Relaxed structures from a DFT study of a regular Ga-O bond near the interface of amorphous SiO2 on β-Ga2O3(-201)

They can include metastable forms and reference structures, such as a clean host or a free molecule. Learned potentials proposed many of the starting structures, and made any amorphous part.

A reaction's end (Ga60H2O156Si33), relaxed in r2SCAN:
251
Lattice="10.5862 0 0 0.3246 10.5813 0 0 0 27.0751" pbc="T T T"
Ga 4.093 6.832 0.301
Ga 7.991 0.586 0.378
Ga 10.256 2.883 0.641
Ga 1.757 4.753 0.687
O 9.78 1.099 0.839
O 3.511 5.155 0.831
O 5.819 7.165 0.896
O 8.045 9.384 0.885
O 1.418 3.02 1.122
O 8.971 6.543 1.055
O 2.066 0.323 1.226
Ga 6.373 8.829 1.323
O 10.764 8.883 1.259
O 6.932 1.63 1.41
O 3.027 7.991 1.378
O 4.109 2.365 1.473
O 6.288 4.463 1.453
O 5.128 10.099 1.52
O 9.059 3.857 1.563
O 0.826 5.97 1.679
Ga 4.552 4.075 2.211
Ga 0.148 0.064 2.279
Ga 5.309 1.199 2.341
Ga 7.435 3.227 2.304
Ga 6.576 6.093 2.324
Ga 9.033 8.437 2.258
Ga 2.469 2.08 2.407
Ga 1.474 7.533 2.431
Ga 3.522 9.593 2.421
Ga 9.687 5.449 2.538
O 7.2 7.981 2.969
O 0.787 1.506 3.315
O 1.705 9.297 3.329
O 9.519 10.034 3.254
O 2.976 3.664 3.396
O 7.946 5.295 3.443
O 5.072 5.661 3.381
O 10.04 7.27 3.412
O 3.485 0.727 3.46
O 5.775 2.857 3.453
O 6.36 0.078 3.631
O 8.528 2.258 3.643
O 10.713 4.36 3.722
O 4.537 8.517 3.671
O 2.316 6.515 3.783
Ga 8.029 0.584 4.162
Ga 10.223 2.663 4.196
Ga 1.838 4.799 4.232
Ga 4.041 6.853 4.263
Ga 6.196 9.021 4.258
Ga 1.532 9.397 5.224
Ga 3.402 0.911 5.305
Ga 5.579 3.059 5.261
Ga 7.758 5.203 5.288
Ga 9.922 7.299 5.28
O 3.206 9.812 5.845
O 5.085 1.384 5.871
O 7.271 3.528 5.856
O 9.45 5.625 5.882
O 1.015 7.746 5.85
O 0.039 0.013 5.999
O 7.879 0.692 6.038
O 6.562 6.397 6.005
O 8.707 8.49 5.976
O 2.242 2.118 6.067
O 10.081 2.785 6.064
O 4.418 4.234 6.067
O 1.66 4.889 6.091
O 3.833 7.006 6.102
O 6.002 9.143 6.078
Ga 9.376 10.014 7.024
Ga 6.083 0.333 7.114
Ga 0.686 1.532 7.074
Ga 8.29 2.43 7.059
Ga 2.877 3.642 7.107
Ga 10.494 4.518 7.096
Ga 5.034 5.767 7.094
Ga 2.065 6.641 7.076
Ga 7.183 7.899 7.094
Ga 4.218 8.774 7.118
O 9.486 1.187 8.072
O 1.087 3.283 8.143
O 3.249 5.383 8.102
O 0.521 6.053 8.123
O 5.431 7.521 8.086
O 2.668 8.17 8.11
O 7.603 9.652 8.067
O 4.844 10.327 8.115
O 6.769 1.846 8.162
O 8.941 3.917 8.154
O 10.395 8.927 8.239
O 1.689 0.46 8.311
O 6.085 4.689 8.295
O 8.235 6.79 8.273
O 3.903 2.583 8.365
Ga 9.923 7.254 8.821
Ga 5.584 3.034 8.945
Ga 7.764 5.119 8.882
Ga 1.497 9.366 8.853
Ga 3.364 0.916 8.969
Ga 9.322 1.31 9.912
Ga 7.395 9.8 9.932
Ga 0.928 3.391 10.018
Ga 3.077 5.499 9.953
Ga 5.241 7.636 9.953
O 4.778 5.926 10.422
O 6.968 8.07 10.383
O 9.118 10.221 10.4
O 0.388 1.738 10.57
O 2.602 3.848 10.601
O 7.644 5.166 10.748
O 9.791 7.291 10.676
O 4.159 8.886 10.683
O 1.291 9.404 10.687
O 5.942 0.338 10.808
O 3.119 1.114 10.782
O 5.593 3.197 10.801
O 1.991 6.746 10.758
O 10.339 4.551 10.901
O 8.297 2.269 11.233
Ga 7.935 7.007 11.588
Ga 10.186 9.144 11.596
Ga 5.696 4.878 11.749
Ga 0.455 6.157 11.683
Ga 2.665 8.338 11.743
Ga 1.458 0.661 11.889
Ga 8.751 4.102 11.943
Ga 6.396 1.812 11.968
Ga 3.509 2.756 11.996
Ga 4.642 10.415 11.955
O 6.304 6.434 12.533
O 8.619 8.608 12.476
O 10.351 0.136 12.637
O 2.912 9.973 12.689
O 4.732 1.554 12.779
O 4.171 4.373 12.811
O 0.673 7.856 12.823
Ga 9.104 1.392 12.902
O 1.895 2.275 12.922
O 8.961 5.902 12.904
O 1.383 5.139 13.009
O 3.629 7.246 12.996
O 6.951 3.655 13.143
O 5.671 9.338 13.194
O 7.456 0.736 13.302
O 9.662 3.084 13.33
Ga 7.446 9.493 13.524
Ga 3.072 5.64 13.551
Ga 0.816 3.515 13.732
Ga 5.374 7.576 13.71
Si 8.398 6.497 14.381
O 7.269 7.656 14.44
Si 0.515 7.898 14.455
Si 6.971 3.845 14.794
O 9.711 7.249 15.005
O 0.818 9.398 14.95
O 7.853 5.17 15.148
O 1.603 6.874 15.068
H 8.48 9.728 15.228
O 0.73 4.179 15.444
O 4.762 7.306 15.415
H 8.001 9.163 15.396
O 7.618 2.547 15.519
O 5.487 4.019 15.462
O 3.125 5.178 15.609
O 9.368 0.576 15.65
Si 1.483 5.499 15.935
Si 0.548 10.491 16.106
O 1.263 1.141 16.327
Si 8.157 1.355 16.441
Si 4.189 4.164 16.393
O 3.261 2.853 16.477
Si 4.844 8.127 16.752
O 3.915 9.482 16.851
O 6.926 0.434 16.972
O 6.392 8.582 17.084
Si 2.165 2.049 17.349
O 0.949 5.923 17.377
O 0.515 9.597 17.442
O 8.952 1.833 17.747
O 4.513 4.693 17.895
O 4.27 7.266 18.024
Si 6.776 9.843 18.021
O 8.062 4.213 18.201
O 3.087 1.141 18.296
Si 3.837 10.18 18.325
O 1.282 2.97 18.357
O 9.169 6.47 18.728
Si 4.887 6.006 18.807
O 6.49 6.24 18.818
Si 0.204 6.3 18.766
Si 8.438 2.811 18.902
Si 1.015 9.248 18.942
O 5.393 10.155 18.858
O 8.015 9.521 19.026
Si 7.899 5.541 19.116
O 2.597 9.51 19.152
O 0.797 7.692 19.279
O 7.069 2.245 19.571
Si 0.621 3.49 19.757
O 0.58 5.105 19.771
O 10.568 10.124 19.848
O 9.695 2.927 19.907
O 4.317 5.938 20.322
Si 9.019 9.818 20.273
O 7.878 5.036 20.653
O 8.114 0.484 21.099
Si 6.952 1.589 21.06
O 1.404 3.072 21.083
O 5.503 0.913 21.295
O 9.113 8.578 21.312
O 3.326 10.323 21.73
Si 4.393 5.625 21.93
Si 7.297 4.388 22.027
O 7.341 2.769 22.089
Si 4.149 0.852 22.179
O 3.56 2.337 22.194
O 5.728 4.745 22.171
O 3.028 4.834 22.332
Si 2.346 3.369 22.357
O 0.895 8.82 22.54
Si 9.834 8.686 22.768
Si 2.172 9.813 22.82
O 4.52 6.912 22.91
O 8.274 4.951 23.172
O 1.193 0.62 23.296
O 9.289 10.044 23.486
O 9.324 7.38 23.583
O 4.564 0.54 23.709
O 1.484 3.126 23.737
O 3.071 9.22 24.021
Si 8.272 6.251 24.134
O 6.732 6.663 24.249
Si 0.934 1.747 24.403
Si 5.22 7.202 24.38
O 5.532 8.781 24.658
Si 4.411 9.914 24.653
O 9.941 1.623 24.76
Si 9.009 0.262 24.892
O 8.716 5.819 25.608
O 4.276 6.686 25.57
O 7.686 0.735 25.657
O 1.686 1.435 25.818
O 9.93 9.695 25.894
O 4.087 10.478 26.136
O 0.243 7.225 26.303
O 1.806 9.379 26.322
Si 2.262 0.17 26.672
O 10.707 4.626 26.701
Si 0.376 8.778 26.684
Si 9.794 6.04 26.767

A reaction's end (Ga60H2O156Si33), relaxed in r2SCAN:
251
Lattice="10.5862 0 0 0.3246 10.5813 0 0 0 27.0751" pbc="T T T"
Ga 4.091 6.85 0.301
Ga 7.988 0.61 0.374
Ga 10.256 2.906 0.647
Ga 1.756 4.774 0.695
O 9.777 1.122 0.836
O 3.508 5.178 0.842
O 5.816 7.191 0.894
O 8.041 9.409 0.887
O 1.419 3.039 1.122
O 8.964 6.562 1.057
O 2.064 0.338 1.218
Ga 6.368 8.856 1.323
O 10.761 8.898 1.261
O 6.931 1.659 1.404
O 3.025 8.013 1.376
O 4.105 2.393 1.474
O 6.285 4.492 1.453
O 5.124 10.127 1.517
O 9.059 3.883 1.567
O 0.823 5.995 1.68
Ga 4.55 4.102 2.216
Ga 0.146 0.089 2.277
Ga 5.307 1.226 2.337
Ga 7.433 3.255 2.302
Ga 6.574 6.121 2.323
Ga 9.029 8.464 2.26
Ga 2.467 2.107 2.41
Ga 1.472 7.557 2.431
Ga 3.518 9.619 2.417
Ga 9.684 5.477 2.543
O 7.196 8.008 2.969
O 0.782 1.533 3.314
O 1.701 9.323 3.324
O 9.517 10.062 3.251
O 5.772 2.887 3.449
O 2.973 3.691 3.404
O 7.943 5.325 3.444
O 5.071 5.691 3.385
O 10.036 7.297 3.414
O 3.48 0.755 3.456
O 6.357 0.106 3.624
O 8.525 2.287 3.641
O 10.714 4.389 3.727
O 4.534 8.545 3.669
O 2.313 6.543 3.787
Ga 8.025 0.613 4.157
Ga 10.218 2.693 4.197
Ga 1.836 4.828 4.244
Ga 4.038 6.883 4.267
Ga 6.192 9.051 4.257
Ga 1.528 9.429 5.219
Ga 3.398 0.946 5.301
Ga 5.57 3.098 5.256
Ga 7.753 5.243 5.288
Ga 9.92 7.332 5.284
O 7.262 3.569 5.848
O 3.2 9.848 5.836
O 5.08 1.422 5.862
O 9.444 5.661 5.883
O 1.011 7.782 5.852
O 0.035 0.046 5.989
O 7.873 0.727 6.031
O 6.559 6.438 6.006
O 8.704 8.524 5.975
O 2.237 2.157 6.063
O 10.074 2.825 6.065
O 4.412 4.274 6.068
O 1.654 4.932 6.104
O 3.828 7.046 6.107
O 6.002 9.178 6.076
Ga 8.281 2.477 7.05
Ga 9.371 10.048 7.015
Ga 6.08 0.372 7.107
Ga 0.683 1.567 7.061
Ga 2.871 3.683 7.11
Ga 10.48 4.566 7.113
Ga 5.031 5.808 7.091
Ga 2.053 6.684 7.093
Ga 7.181 7.94 7.096
Ga 4.209 8.812 7.114
O 9.485 1.219 8.049
O 6.761 1.895 8.141
O 1.081 3.322 8.144
O 3.252 5.427 8.114
O 0.499 6.11 8.133
O 5.432 7.563 8.087
O 2.654 8.22 8.107
O 7.603 9.696 8.071
O 4.832 10.369 8.087
O 8.921 3.966 8.154
O 1.676 0.501 8.314
O 6.077 4.741 8.302
O 8.225 6.838 8.289
O 10.376 8.975 8.257
O 3.896 2.623 8.361
Ga 5.578 3.078 8.933
Ga 7.751 5.171 8.907
Ga 9.903 7.308 8.858
Ga 1.481 9.409 8.865
Ga 3.363 0.949 8.959
Ga 9.335 1.346 9.87
Ga 5.26 7.687 9.947
Ga 7.387 9.861 9.938
Ga 0.941 3.426 10.016
Ga 3.109 5.54 9.966
O 6.973 8.134 10.416
O 4.797 5.99 10.474
O 9.102 10.283 10.456
O 0.384 1.779 10.586
O 2.613 3.891 10.607
O 4.146 8.938 10.629
O 5.882 0.435 10.686
O 1.984 6.794 10.712
O 9.759 7.364 10.725
O 1.254 9.44 10.704
O 3.101 1.151 10.767
O 5.578 3.282 10.788
O 10.344 4.627 10.835
O 7.621 5.257 10.779
O 8.326 2.396 11.097
Ga 0.468 6.201 11.65
Ga 7.918 7.12 11.69
Ga 2.651 8.394 11.681
Ga 10.133 9.181 11.684
Ga 5.726 4.941 11.807
Ga 1.468 0.683 11.887
Ga 6.373 1.887 11.873
Ga 8.773 4.162 11.871
Ga 4.651 10.462 11.903
Ga 3.511 2.806 11.998
O 6.332 6.51 12.632
O 8.571 8.659 12.639
O 10.37 0.173 12.677
Ga 9.136 1.473 12.739
O 4.733 1.593 12.743
O 2.935 9.996 12.671
O 4.173 4.429 12.84
O 0.662 7.839 12.836
O 1.909 2.295 12.918
O 8.963 5.893 12.928
O 3.591 7.284 12.924
O 7.472 0.88 13.039
O 1.38 5.149 12.962
O 6.934 3.676 13.13
O 5.745 9.357 13.065
O 9.677 3.139 13.26
Ga 3.045 5.693 13.549
Ga 5.283 7.685 13.615
Ga 0.826 3.534 13.707
Ga 7.455 9.751 13.671
Si 8.562 6.252 14.49
Si 0.588 7.811 14.468
Si 7.019 3.688 14.788
O 7.349 7.321 14.766
O 1.738 6.786 15.011
O 0.896 9.294 14.983
O 9.852 7.061 15.077
O 8.077 4.874 15.191
H 7.558 9.775 15.174
O 4.752 7.381 15.328
O 7.569 2.295 15.419
O 0.797 4.158 15.433
O 5.569 3.946 15.516
O 9.325 0.322 15.715
O 3.207 5.114 15.702
H 7.315 7.72 15.654
Si 1.574 5.447 15.961
Si 0.548 10.368 16.139
O 1.244 1.044 16.352
Si 8.12 1.163 16.423
Si 4.245 4.045 16.427
O 3.308 2.731 16.473
Si 4.803 8.07 16.739
O 3.883 9.412 16.902
O 6.878 0.365 17.109
O 6.372 8.479 17.098
Si 2.182 1.951 17.341
O 0.993 5.936 17.364
O 0.567 9.462 17.47
O 8.934 1.783 17.667
O 4.564 4.545 17.947
O 4.251 7.112 17.941
Si 6.753 9.726 18.082
O 8.066 4.156 18.187
O 3.077 1.049 18.329
O 1.315 2.912 18.327
Si 3.816 10.088 18.387
O 9.174 6.413 18.679
Si 8.442 2.735 18.848
Si 4.902 5.909 18.793
Si 0.209 6.242 18.753
O 6.501 6.183 18.801
O 5.365 9.998 18.923
Si 1.012 9.156 18.988
Si 7.912 5.482 19.101
O 7.991 9.374 19.071
O 2.593 9.413 19.224
O 0.785 7.607 19.351
O 7.083 2.186 19.549
Si 0.627 3.409 19.721
O 0.56 5.021 19.727
O 9.708 2.826 19.85
O 10.545 10.053 19.85
O 4.33 5.911 20.308
Si 9.003 9.739 20.294
O 7.906 5 20.644
Si 6.958 1.551 21.043
O 8.095 0.42 21.092
O 1.41 3.019 21.057
O 5.499 0.897 21.281
O 9.112 8.517 21.349
O 3.328 10.3 21.735
Si 4.401 5.592 21.917
Si 7.311 4.356 22.015
O 7.358 2.735 22.066
O 5.74 4.713 22.15
Si 4.154 0.828 22.177
O 3.562 2.311 22.199
Si 2.343 3.339 22.334
O 3.029 4.803 22.3
O 0.896 8.795 22.558
Si 9.837 8.654 22.798
Si 2.174 9.79 22.828
O 4.52 6.874 22.907
O 8.274 4.925 23.171
O 1.196 0.599 23.299
O 9.288 10.021 23.496
O 9.329 7.352 23.62
O 4.579 0.512 23.703
O 1.474 3.113 23.712
O 3.077 9.196 24.023
Si 8.267 6.219 24.145
O 6.726 6.631 24.248
Si 0.931 1.737 24.392
Si 5.216 7.176 24.378
O 9.938 1.617 24.743
O 5.534 8.756 24.656
Si 4.417 9.893 24.653
Si 9.002 0.262 24.89
O 8.701 5.79 25.623
O 4.268 6.673 25.571
O 7.68 0.746 25.65
O 1.687 1.438 25.808
O 9.92 9.71 25.907
O 4.085 10.469 26.129
O 0.223 7.237 26.299
O 1.797 9.384 26.317
Si 2.259 0.173 26.665
O 10.709 4.641 26.707
Si 0.367 8.787 26.687
Si 9.783 6.047 26.772

A reaction's end (Ga60H2O156Si33), relaxed in r2SCAN:
251
Lattice="10.5862 0 0 0.3246 10.5813 0 0 0 27.0751" pbc="T T T"
Ga 4.105 6.85 0.308
Ga 8.002 0.599 0.385
Ga 10.271 2.893 0.649
Ga 1.767 4.769 0.692
O 9.793 1.109 0.846
O 3.522 5.173 0.837
O 5.832 7.181 0.905
O 8.056 9.399 0.904
O 1.437 3.031 1.116
O 8.972 6.539 1.058
O 2.075 0.334 1.226
Ga 6.383 8.845 1.336
O 10.77 8.886 1.274
O 6.95 1.645 1.422
O 3.04 8.008 1.389
O 4.126 2.383 1.481
O 6.304 4.478 1.462
O 5.142 10.118 1.531
O 9.078 3.863 1.581
O 0.841 5.982 1.692
Ga 4.566 4.094 2.218
Ga 0.163 0.08 2.287
Ga 7.451 3.242 2.317
Ga 6.594 6.107 2.33
Ga 9.043 8.46 2.28
Ga 5.325 1.217 2.351
Ga 2.484 2.098 2.41
Ga 1.487 7.549 2.438
Ga 3.535 9.612 2.428
Ga 9.702 5.463 2.544
O 7.212 7.996 2.983
O 0.801 1.527 3.319
O 1.718 9.316 3.337
O 9.536 10.053 3.27
O 2.989 3.683 3.4
O 5.087 5.68 3.386
O 10.051 7.285 3.422
O 3.498 0.747 3.466
O 5.792 2.875 3.464
O 7.962 5.309 3.454
O 6.377 0.096 3.643
O 8.543 2.276 3.662
O 0.142 4.379 3.737
O 4.551 8.537 3.68
O 2.33 6.535 3.794
Ga 8.044 0.603 4.178
Ga 10.239 2.682 4.208
Ga 1.855 4.818 4.242
Ga 4.056 6.871 4.27
Ga 6.209 9.04 4.269
Ga 1.55 9.419 5.233
Ga 3.422 0.933 5.312
Ga 5.602 3.077 5.273
Ga 7.78 5.221 5.298
Ga 9.943 7.318 5.291
O 5.105 1.403 5.882
O 7.291 3.549 5.872
O 9.47 5.646 5.896
O 1.036 7.767 5.86
O 3.226 9.834 5.852
O 0.059 0.037 6.011
O 6.586 6.415 6.019
O 8.73 8.51 5.99
O 7.897 0.713 6.055
O 2.264 2.141 6.078
O 10.102 2.808 6.078
O 4.442 4.254 6.078
O 1.688 4.911 6.104
O 3.857 7.026 6.111
O 6.023 9.162 6.09
Ga 9.397 10.037 7.038
Ga 6.105 0.357 7.13
Ga 0.708 1.556 7.085
Ga 8.31 2.454 7.078
Ga 2.904 3.663 7.12
Ga 10.517 4.539 7.109
Ga 5.059 5.786 7.103
Ga 2.092 6.661 7.087
Ga 7.206 7.92 7.105
Ga 4.242 8.796 7.123
O 9.508 1.213 8.087
O 3.285 5.407 8.121
O 0.547 6.075 8.13
O 5.456 7.543 8.097
O 2.693 8.194 8.114
O 7.625 9.673 8.083
O 4.866 10.348 8.124
O 6.788 1.871 8.181
O 1.114 3.307 8.156
O 8.961 3.942 8.173
O 10.418 8.95 8.249
O 1.713 0.484 8.321
O 6.103 4.714 8.317
O 8.254 6.813 8.292
O 3.929 2.606 8.377
Ga 9.948 7.274 8.824
Ga 7.782 5.142 8.903
Ga 1.522 9.388 8.857
Ga 3.388 0.938 8.979
Ga 5.605 3.059 8.973
Ga 9.352 1.339 9.929
Ga 0.965 3.416 10.031
Ga 3.137 5.521 9.974
Ga 5.271 7.671 9.958
Ga 7.428 9.824 9.95
O 6.994 8.095 10.41
O 9.153 10.247 10.411
O 4.83 5.966 10.474
O 0.419 1.766 10.583
O 2.641 3.875 10.614
O 2.033 6.769 10.749
O 9.827 7.305 10.678
O 4.187 8.921 10.681
O 1.324 9.427 10.691
O 5.977 0.37 10.819
O 3.154 1.141 10.792
O 5.609 3.234 10.83
O 7.659 5.193 10.775
O 10.364 4.57 10.913
O 8.32 2.287 11.261
Ga 7.986 7.032 11.593
Ga 10.229 9.17 11.601
Ga 0.503 6.173 11.676
Ga 2.696 8.365 11.741
Ga 5.743 4.92 11.808
Ga 1.496 0.694 11.903
Ga 6.424 1.842 11.985
Ga 3.553 2.796 12.011
Ga 8.782 4.127 11.967
Ga 4.671 10.447 11.957
O 8.666 8.632 12.469
O 10.389 0.161 12.648
O 6.383 6.469 12.641
O 2.945 9.997 12.695
O 4.763 1.581 12.796
O 4.202 4.416 12.845
O 0.723 7.859 12.811
Ga 9.131 1.403 12.929
O 1.935 2.303 12.926
O 8.972 5.926 12.916
O 1.422 5.155 13.007
O 3.665 7.277 12.989
O 6.967 3.672 13.161
O 5.713 9.367 13.183
O 7.487 0.737 13.339
O 9.69 3.1 13.345
Ga 7.492 9.502 13.538
Ga 3.096 5.685 13.59
Ga 0.85 3.534 13.735
Ga 5.388 7.634 13.719
Si 8.419 6.547 14.393
Si 0.572 7.87 14.444
O 7.408 7.838 14.542
Si 6.976 3.856 14.817
O 0.836 9.369 14.947
O 1.697 6.868 15.049
O 9.813 7.148 14.991
O 7.796 5.236 15.145
O 0.752 4.193 15.444
O 4.813 7.267 15.404
O 7.642 2.542 15.511
O 5.493 3.972 15.496
O 9.237 0.398 15.607
O 3.147 5.154 15.659
Si 1.51 5.505 15.945
Si 0.481 10.472 16.066
O 1.112 1.208 16.201
Si 8.084 1.265 16.389
O 3.237 2.778 16.426
Si 4.177 4.086 16.408
H 8.601 8.454 16.595
Si 4.795 8.049 16.773
O 6.827 0.369 16.901
O 3.831 9.377 16.86
H 9.078 8.631 17.129
O 6.304 8.519 17.191
Si 2.062 2.033 17.254
O 0.93 5.96 17.356
O 0.591 9.655 17.444
O 8.886 1.722 17.708
O 4.478 4.561 17.934
O 4.19 7.127 17.983
Si 6.692 9.839 18.029
O 2.88 1.047 18.211
O 8.027 4.134 18.17
O 1.243 2.997 18.28
Si 3.743 10.13 18.307
Si 10.733 6.287 18.738
O 9.111 6.408 18.684
Si 4.84 5.908 18.802
O 6.44 6.148 18.794
O 5.298 10.212 18.827
Si 8.412 2.728 18.86
Si 0.984 9.24 18.953
Si 7.857 5.464 19.084
O 7.906 9.585 19.084
O 2.573 9.427 19.209
O 0.69 7.692 19.263
O 7.056 2.181 19.571
Si 0.595 3.473 19.702
O 0.532 5.088 19.734
O 9.684 2.867 19.844
O 10.514 10.118 19.83
O 4.281 5.895 20.322
Si 8.974 9.823 20.291
O 7.858 4.984 20.629
O 1.389 3.066 21.027
Si 6.941 1.562 21.076
O 8.127 0.486 21.157
O 5.502 0.865 21.314
O 9.081 8.569 21.315
O 3.317 10.286 21.73
Si 4.369 5.6 21.931
Si 7.277 4.371 22.017
O 3.538 2.312 22.126
O 7.308 2.755 22.094
Si 4.129 0.828 22.169
O 5.713 4.735 22.17
Si 2.324 3.342 22.313
O 3.007 4.806 22.331
O 0.879 8.793 22.525
Si 9.818 8.667 22.765
Si 2.158 9.782 22.814
O 4.496 6.889 22.91
O 8.257 4.942 23.157
O 1.172 0.589 23.281
O 9.285 10.017 23.505
O 9.315 7.359 23.579
O 4.506 0.558 23.718
O 1.469 3.092 23.696
O 3.048 9.2 24.027
Si 8.26 6.235 24.129
O 6.721 6.653 24.249
Si 0.93 1.722 24.385
Si 5.211 7.201 24.367
O 5.528 8.787 24.604
Si 4.391 9.905 24.645
O 9.941 1.607 24.758
Si 9.003 0.252 24.899
O 8.71 5.803 25.604
O 4.277 6.712 25.577
O 7.684 0.736 25.665
O 1.697 1.419 25.797
O 9.92 9.698 25.917
O 4.087 10.444 26.142
O 0.23 7.227 26.307
O 1.798 9.374 26.333
Si 2.263 0.162 26.671
O 10.711 4.633 26.71
Si 0.368 8.777 26.697
Si 9.784 6.038 26.765
